Relaxed structures: P4/ncc Sr3SiO5(100) on P-3m1 La2O3(0001)

2 cells of Sr3SiO5(100) on 11 of La2O3(0001), with [001] along [5-4-10]; the film is strained by +3.4% and −4.7% in the plane and +1.7% along its normal. The learned potential PET-MAD placed the film on the substrate, for up to three pairs of terminations. DFT then relaxed up to 6 Å on each side of the interface, with the rest of the substrate held and the rest of the film rigid, and the same atoms of each slab alone.

The interface (66 La, 219 O, 24 Si and 72 Sr atoms), relaxed in r2SCAN+rVV10:
381
Lattice="-1.9621 10.1951 0 -13.7343 -3.3984 0 0 0 53.76" pbc="T T F"
O -13.736 -1.136 7.129
O -9.812 -1.136 7.129
O -5.888 -1.136 7.129
O -11.774 2.262 7.129
O -7.849 2.262 7.129
O -3.925 2.262 7.129
O -13.736 5.66 7.129
O -9.812 5.66 7.129
O -5.888 5.66 7.129
O -1.963 5.66 7.129
O -3.925 9.059 7.129
La -11.775 -2.271 7.757
La -13.737 1.127 7.757
La -9.813 1.127 7.757
La -5.889 1.127 7.757
La -1.965 1.127 7.757
La -11.775 4.525 7.757
La -7.851 4.525 7.757
La -3.927 4.525 7.757
La -9.813 7.924 7.757
La -5.889 7.924 7.757
La -1.965 7.924 7.757
O -13.732 -3.392 9.292
O -11.77 0.007 9.292
O -7.846 0.007 9.292
O -3.922 0.007 9.292
O -13.732 3.405 9.292
O -9.808 3.405 9.292
O -5.884 3.405 9.292
O -1.959 3.405 9.292
O -11.77 6.803 9.292
O -7.846 6.803 9.292
O -3.922 6.803 9.292
La -13.737 -1.135 10.787
La -9.813 -1.135 10.787
La -5.889 -1.135 10.787
La -11.775 2.263 10.787
La -7.851 2.263 10.787
La -3.927 2.263 10.787
La -13.737 5.662 10.787
La -9.813 5.662 10.787
La -5.889 5.662 10.787
La -1.965 5.662 10.787
La -3.927 9.06 10.787
O -11.77 -2.265 11.46
O -13.732 1.134 11.46
O -9.808 1.134 11.46
O -5.884 1.134 11.46
O -1.96 1.134 11.46
O -11.77 4.532 11.46
O -7.846 4.532 11.46
O -3.922 4.532 11.46
O -9.808 7.931 11.46
O -5.884 7.931 11.46
O -1.96 7.931 11.46
O -13.734 -1.133 13.226
O -9.81 -1.133 13.226
O -5.886 -1.133 13.226
O -11.772 2.266 13.226
O -7.848 2.266 13.226
O -3.924 2.266 13.226
O -13.734 5.664 13.226
O -9.81 5.664 13.226
O -5.886 5.664 13.226
O -1.962 5.664 13.226
O -3.924 9.062 13.226
La -11.772 -2.266 13.884
La -13.734 1.133 13.884
La -9.81 1.133 13.884
La -5.886 1.133 13.884
La -1.962 1.133 13.884
La -11.772 4.531 13.884
La -7.848 4.531 13.884
La -3.924 4.531 13.884
La -9.81 7.93 13.884
La -5.886 7.93 13.884
La -1.962 7.929 13.884
O -11.772 0 15.374
O -7.848 0 15.374
O -3.924 0 15.374
O 0 0 15.374
O -13.734 3.398 15.374
O -9.81 3.398 15.374
O -5.886 3.398 15.374
O -1.962 3.398 15.374
O -11.772 6.797 15.374
O -7.848 6.797 15.374
O -3.924 6.797 15.374
La -13.734 -1.133 16.865
La -9.81 -1.133 16.865
La -5.886 -1.133 16.865
La -11.772 2.266 16.865
La -7.848 2.266 16.865
La -3.924 2.266 16.865
La -13.734 5.664 16.865
La -9.81 5.664 16.865
La -5.886 5.664 16.865
La -1.962 5.664 16.865
La -3.924 9.062 16.865
O -11.772 -2.266 17.523
O -13.734 1.133 17.523
O -9.81 1.133 17.523
O -5.886 1.133 17.523
O -1.962 1.133 17.523
O -11.772 4.531 17.523
O -7.848 4.531 17.523
O -3.924 4.531 17.523
O -9.81 7.93 17.523
O -5.886 7.93 17.523
O -1.962 7.929 17.523
O -7.853 2.301 19.246
O -13.789 -1.157 19.304
O -5.915 -1.145 19.274
O -11.751 2.237 19.256
O -5.87 5.64 19.265
O -13.813 5.659 19.259
O -1.987 5.693 19.297
O -3.851 9.048 19.336
O -9.781 5.705 19.392
O -9.781 -1.136 19.513
O -3.886 2.295 19.565
La -11.836 -2.288 19.907
La -9.759 1.226 19.94
La -11.829 4.518 19.902
La -1.939 1.033 19.999
La -5.97 1.076 20.009
La -13.754 1.158 19.973
La -7.786 4.536 20.009
La -3.932 4.64 19.985
La -9.696 7.924 20.014
La -1.942 7.883 20.063
La -5.878 7.953 20.069
O -13.539 3.374 21.316
O -3.974 -0.113 21.397
O -11.915 0.024 21.431
O -7.824 0.256 21.427
O -9.988 3.484 21.43
O -12.023 6.619 21.441
O -13.593 -3.362 21.524
O -6.006 3.394 21.509
O -7.581 6.744 21.469
O -4.147 6.73 21.533
O -1.763 3.596 21.654
La -9.79 -1.094 22.445
La -3.987 2.231 22.461
La -11.754 2.282 22.781
La -9.978 5.57 22.759
O -9.85 7.88 22.818
La -13.746 5.82 22.896
La -13.722 -1.07 22.954
La -5.892 5.664 23.017
O -2.041 1.2 23.349
La -7.76 2.189 23.404
La -3.805 8.999 23.358
La -5.909 -1.313 23.464
O -9.847 1.008 23.476
O -8.006 4.589 23.533
La -2.026 5.331 23.515
O -1.826 7.72 23.478
O -11.651 -2.094 23.628
O -4.048 4.306 23.551
O -11.902 4.515 23.744
O -5.624 1.06 23.76
O -13.437 1.127 23.879
O -5.818 7.912 24.01
Sr -10.822 -0.412 25.453
Sr -3.555 1.16 25.472
Sr -13.752 3.664 25.469
O -8.494 7.669 25.655
O -3.709 9.647 25.695
O -7.909 2.652 25.77
Sr -8.472 5.058 25.876
O -1.597 5.234 26.005
O -9.047 -1.657 26.191
O -14.97 5.443 26.455
O -3.233 3.136 26.694
Si -9.724 7.751 26.776
Sr -5.938 7.987 26.763
O -10.063 1.391 26.85
O -6.422 5.53 26.978
Si -2.755 9.217 26.982
Si -8.737 2.273 27.157
Si -2.118 4.223 27.211
O -10.234 6.226 27.173
O -4.445 0.162 27.273
Sr -12.963 6.73 27.338
O -11.676 -1.168 27.422
O -12.686 3.719 27.435
Sr -5.66 3.326 27.48
Sr -12.475 1.334 27.664
O -3.504 7.941 27.694
O -0.867 3.416 27.902
O -9.127 3.663 27.939
O -0.577 0.124 28.179
O -7.707 1.526 28.174
O -9.224 8.362 28.218
O -2.735 5.083 28.45
Sr -9.438 -0.426 28.565
Sr -2.636 1.361 28.61
Sr -14.921 3.763 28.604
Sr -8.06 5.79 28.786
Sr -5.988 0.122 29.105
Sr -11.201 4.461 29.183
Sr -13.106 -1.386 29.309
Sr -4.386 6.386 29.456
O -4.52 2.474 29.583
O -13.624 5.672 29.627
O -6.634 7.541 29.56
O -11.213 0.822 29.686
O -10.215 -2.346 30.029
O -13.427 2.266 29.968
O -6.54 4.113 29.959
O -3.287 -0.496 30.228
Sr -8.554 2.538 30.6
Si -12.131 1.639 30.743
Si -5.29 3.346 30.709
Sr -1.821 4.334 30.707
O -8.273 0.116 30.779
O -1.419 1.919 30.758
O -9.311 5.355 30.754
Si -13.113 6.729 30.768
O -2.409 7.055 30.786
Si -6.202 8.514 30.796
Sr -2.8 9.476 30.806
Sr -9.715 7.809 30.878
O -11.257 2.838 31.404
O -4.39 4.537 31.404
O -12.437 -2.743 31.488
O -5.57 -1.044 31.488
O -12.655 0.567 31.833
O -5.787 2.266 31.833
O -12.277 5.914 31.879
O -5.409 7.613 31.879
Sr -10.355 -0.544 32.05
Sr -3.488 1.155 32.05
Sr -13.91 3.847 32.059
Sr -7.043 5.546 32.059
Sr -13.812 -1.398 32.94
Sr -6.944 0.301 32.94
Sr -10.496 4.693 32.95
Sr -3.629 6.392 32.95
O -8.577 -1.765 33.122
O -1.71 -0.066 33.122
O -8.198 3.582 33.169
O -1.331 5.281 33.169
O -15.286 5.189 33.511
O -8.419 6.888 33.511
O -9.591 1.307 33.595
O -2.723 3.007 33.595
O -11.591 -1.166 34.245
O -4.724 0.534 34.245
Sr -13.157 6.61 34.236
Si -9.693 7.596 34.226
Sr -6.29 8.309 34.236
Si -2.825 9.295 34.226
Sr -12.171 1.513 34.275
Si -8.71 2.499 34.284
Sr -5.303 3.212 34.275
O -12.572 3.932 34.267
Si -1.843 4.198 34.284
O -5.705 5.632 34.267
O -10.577 6.407 34.916
O -3.71 8.107 34.916
O -14.301 0.096 34.998
O -7.434 1.795 34.998
O -7.216 -1.517 35.342
O -0.349 0.183 35.342
O -9.56 3.329 35.388
O -2.693 5.028 35.388
Sr -9.517 -0.407 35.56
Sr -2.649 1.292 35.56
Sr -14.791 3.698 35.57
Sr -7.924 5.397 35.57
Sr -12.93 -1.251 36.452
Sr -6.063 0.448 36.452
Sr -11.337 4.555 36.459
Sr -4.47 6.254 36.459
O -11.297 0.815 36.632
O -4.43 2.514 36.632
O -13.636 5.663 36.68
O -6.768 7.362 36.68
O -13.416 2.355 37.024
O -6.549 4.055 37.024
O -10.278 -2.26 37.107
O -3.411 -0.561 37.107
Si -12.141 1.649 37.737
Sr -8.68 2.635 37.747
Si -5.274 3.348 37.737
Sr -1.813 4.334 37.747
O -8.28 0.216 37.756
O -1.413 1.915 37.756
O -9.262 5.312 37.775
Si -13.124 6.746 37.795
O -2.395 7.012 37.775
Sr -9.664 7.73 37.784
Si -6.256 8.445 37.795
Sr -2.797 9.43 37.784
O -11.257 2.838 38.426
O -4.39 4.537 38.426
O -12.437 -2.743 38.509
O -5.57 -1.044 38.509
O -12.655 0.567 38.854
O -5.787 2.266 38.854
O -12.277 5.914 38.9
O -5.409 7.613 38.9
Sr -10.355 -0.544 39.072
Sr -3.488 1.155 39.072
Sr -13.91 3.847 39.08
Sr -7.043 5.546 39.08
Sr -13.812 -1.398 39.961
Sr -6.944 0.301 39.961
Sr -10.496 4.693 39.971
Sr -3.629 6.392 39.971
O -8.577 -1.765 40.143
O -1.71 -0.066 40.143
O -8.198 3.582 40.19
O -1.331 5.281 40.19
O -15.286 5.189 40.533
O -8.419 6.888 40.533
O -9.591 1.307 40.616
O -2.723 3.007 40.616
O -11.61 -1.155 41.206
O -4.743 0.544 41.206
O -12.571 3.95 41.22
O -5.704 5.65 41.22
Si -9.683 7.612 41.243
Si -2.816 9.311 41.243
Sr -12.199 1.529 41.311
Si -8.729 2.508 41.293
Sr -5.332 3.228 41.311
Si -1.861 4.207 41.293
Sr -13.132 6.624 41.26
Sr -6.264 8.323 41.26
O -10.551 6.453 42.018
O -3.684 8.152 42.018
O -14.349 0.127 42.098
O -7.482 1.826 42.098
O -7.213 -1.483 42.341
O -0.346 0.216 42.341
O -9.6 3.37 42.353
O -2.733 5.069 42.353
Sr -9.557 -0.393 42.662
Sr -2.69 1.306 42.662
Sr -14.779 3.743 42.655
Sr -7.912 5.442 42.655
Sr -12.807 -1.287 43.422
Sr -5.94 0.412 43.422
Sr -11.482 4.421 43.439
Sr -4.615 6.12 43.439
O -11.343 0.805 43.57
O -4.476 2.504 43.57
O -13.619 5.677 43.592
O -6.752 7.376 43.592
O -13.229 2.503 43.928
O -6.362 4.202 43.928
O -10.492 -2.223 44.027
O -3.625 -0.524 44.027
Sr -8.491 2.647 44.478
Sr -1.624 4.347 44.478
Sr -9.882 7.614 44.552
Sr -3.015 9.314 44.552
Si -12.116 1.629 44.741
Si -5.249 3.329 44.741
O -8.163 0.176 44.826
O -1.295 1.875 44.826
O -9.326 5.171 44.84
Si -13.163 6.703 44.786
O -2.459 6.87 44.84
Si -6.296 8.402 44.786
O -11.045 2.64 45.476
O -4.178 4.34 45.476
O -12.576 -3.046 45.555
O -5.709 -1.347 45.555
O -12.952 0.585 45.691
O -6.085 2.284 45.691
O -12.017 6.047 45.734
O -5.15 7.747 45.734
Sr -13.713 -1.371 46.623
Sr -6.846 0.328 46.623
Sr -10.549 4.605 46.627
Sr -3.681 6.304 46.627

The strained slab of P4/ncc Sr3SiO5(100) alone (120 O, 24 Si and 72 Sr atoms), relaxed in r2SCAN+rVV10:
216
Lattice="-1.9621 10.1951 0 -13.7343 -3.3984 0 0 0 34.56" pbc="T T F"
Sr -10.316 -0.446 6.681
Sr -3.448 1.253 6.681
Sr -14.009 3.816 6.69
Sr -7.142 5.516 6.69
O -8.847 -1.912 7.512
O -1.98 -0.213 7.512
O -7.893 3.538 7.564
O -1.026 5.237 7.564
O -15.163 5.5 7.691
O -8.296 7.199 7.691
O -9.837 1.528 7.78
O -2.97 3.227 7.78
O -11.534 -1.011 8.456
O -4.667 0.688 8.456
Si -8.75 2.516 8.528
O -12.713 3.975 8.482
Si -1.882 4.215 8.528
O -5.846 5.675 8.482
Si -9.668 7.634 8.476
Si -2.801 9.334 8.476
Sr -12.384 1.491 8.828
Sr -5.517 3.19 8.828
Sr -12.948 6.726 8.753
Sr -6.081 8.425 8.753
O -10.379 6.361 9.227
O -3.511 8.061 9.227
O -7.65 1.626 9.343
O -0.783 3.325 9.343
O -7.246 -1.543 9.674
O -0.379 0.156 9.674
O -9.512 3.35 9.697
O -2.645 5.049 9.697
Sr -9.379 -0.273 9.86
Sr -2.512 1.426 9.86
Sr -14.936 3.742 9.88
Sr -8.069 5.441 9.88
Sr -12.963 -1.303 10.636
Sr -6.096 0.396 10.636
Sr -11.303 4.538 10.629
Sr -4.436 6.237 10.629
O -11.265 0.776 10.937
O -4.398 2.475 10.937
O -13.656 5.629 10.952
O -6.789 7.329 10.952
O -13.381 2.318 11.188
O -6.514 4.017 11.188
O -10.317 -2.313 11.262
O -3.45 -0.614 11.262
Si -12.136 1.638 12
Sr -8.67 2.629 11.982
Si -5.269 3.337 12
Sr -1.803 4.328 11.982
Si -13.145 6.729 12.049
Sr -9.696 7.725 12.037
Si -6.278 8.429 12.049
Sr -2.829 9.424 12.037
O -8.286 0.191 12.051
O -1.418 1.89 12.051
O -9.258 5.297 12.065
O -2.391 6.996 12.065
O -11.269 2.838 12.674
O -4.402 4.537 12.674
O -12.449 -2.743 12.757
O -5.582 -1.044 12.757
O -12.667 0.567 13.102
O -5.799 2.266 13.102
O -12.289 5.914 13.148
O -5.421 7.613 13.148
Sr -10.367 -0.544 13.32
Sr -3.5 1.155 13.32
Sr -13.922 3.847 13.328
Sr -7.055 5.546 13.328
Sr -13.824 -1.398 14.21
Sr -6.956 0.301 14.21
Sr -10.508 4.693 14.219
Sr -3.641 6.392 14.219
O -8.589 -1.766 14.392
O -1.722 -0.066 14.392
O -8.21 3.581 14.438
O -1.343 5.281 14.438
O -15.298 5.189 14.781
O -8.431 6.888 14.781
O -9.603 1.307 14.864
O -2.735 3.006 14.864
O -11.603 -1.166 15.514
O -4.736 0.533 15.514
Sr -12.182 1.512 15.545
Sr -5.315 3.212 15.545
O -12.584 3.932 15.537
O -5.717 5.631 15.537
Sr -13.169 6.609 15.505
Si -9.705 7.596 15.496
Sr -6.302 8.309 15.505
Si -2.837 9.295 15.496
Si -8.722 2.498 15.554
Si -1.855 4.198 15.554
O -10.589 6.407 16.185
O -3.722 8.106 16.185
O -14.313 0.095 16.268
O -7.446 1.794 16.268
O -7.228 -1.517 16.611
O -0.361 0.182 16.611
O -9.572 3.328 16.658
O -2.705 5.028 16.658
Sr -9.529 -0.407 16.83
Sr -2.661 1.292 16.83
Sr -14.803 3.697 16.84
Sr -7.936 5.397 16.84
Sr -12.942 -1.251 17.721
Sr -6.075 0.448 17.721
Sr -11.349 4.554 17.728
Sr -4.482 6.254 17.728
O -11.309 0.814 17.902
O -4.442 2.514 17.902
O -13.648 5.663 17.949
O -6.78 7.362 17.949
O -13.428 2.355 18.293
O -6.561 4.054 18.293
O -10.29 -2.26 18.376
O -3.423 -0.561 18.376
O -8.292 0.216 19.026
Si -12.153 1.648 19.007
O -1.425 1.915 19.026
Sr -8.692 2.634 19.017
Si -5.286 3.348 19.007
Sr -1.825 4.334 19.017
O -9.274 5.312 19.045
O -2.407 7.011 19.045
Si -13.136 6.746 19.065
Sr -9.676 7.73 19.054
Si -6.269 8.445 19.065
Sr -2.809 9.429 19.054
O -11.269 2.838 19.695
O -4.402 4.537 19.695
O -12.449 -2.743 19.779
O -5.582 -1.044 19.779
O -12.667 0.567 20.124
O -5.799 2.266 20.124
O -12.289 5.914 20.169
O -5.421 7.613 20.169
Sr -10.367 -0.544 20.341
Sr -3.5 1.155 20.341
Sr -13.922 3.847 20.349
Sr -7.055 5.546 20.349
Sr -13.824 -1.398 21.231
Sr -6.956 0.301 21.231
Sr -10.508 4.693 21.241
Sr -3.641 6.392 21.241
O -8.589 -1.766 21.413
O -1.722 -0.066 21.413
O -8.21 3.581 21.46
O -1.343 5.281 21.46
O -15.298 5.189 21.802
O -8.431 6.888 21.802
O -9.603 1.307 21.886
O -2.735 3.006 21.886
O -11.622 -1.156 22.476
O -4.755 0.544 22.476
O -12.583 3.95 22.49
O -5.716 5.649 22.49
Sr -13.144 6.624 22.529
Si -9.695 7.611 22.513
Sr -6.276 8.323 22.529
Si -2.828 9.31 22.513
Sr -12.211 1.529 22.581
Si -8.741 2.508 22.563
Sr -5.344 3.228 22.581
Si -1.873 4.207 22.563
O -10.563 6.453 23.287
O -3.696 8.152 23.287
O -14.361 0.126 23.368
O -7.494 1.825 23.368
O -7.225 -1.483 23.61
O -0.358 0.216 23.61
O -9.612 3.369 23.623
O -2.745 5.069 23.623
Sr -9.569 -0.393 23.931
Sr -2.702 1.306 23.931
Sr -14.791 3.743 23.925
Sr -7.924 5.442 23.925
Sr -12.819 -1.287 24.691
Sr -5.952 0.412 24.691
Sr -11.494 4.421 24.709
Sr -4.627 6.12 24.709
O -11.355 0.805 24.84
O -4.488 2.504 24.84
O -13.631 5.677 24.862
O -6.764 7.376 24.862
O -13.241 2.503 25.197
O -6.374 4.202 25.197
O -10.504 -2.223 25.297
O -3.637 -0.524 25.297
Sr -8.503 2.647 25.747
Sr -1.636 4.346 25.747
Sr -9.894 7.614 25.822
Sr -3.027 9.313 25.822
Si -12.128 1.629 26.011
Si -5.261 3.328 26.011
O -8.175 0.176 26.095
O -1.307 1.875 26.095
O -9.338 5.17 26.11
Si -13.175 6.702 26.055
O -2.471 6.87 26.11
Si -6.308 8.402 26.055
O -11.057 2.64 26.746
O -4.19 4.339 26.746
O -12.588 -3.047 26.824
O -5.721 -1.348 26.824
O -12.964 0.584 26.96
O -6.097 2.284 26.96
O -12.029 6.047 27.004
O -5.162 7.746 27.004
Sr -13.725 -1.372 27.893
Sr -6.858 0.327 27.893
Sr -10.561 4.604 27.896
Sr -3.693 6.304 27.896
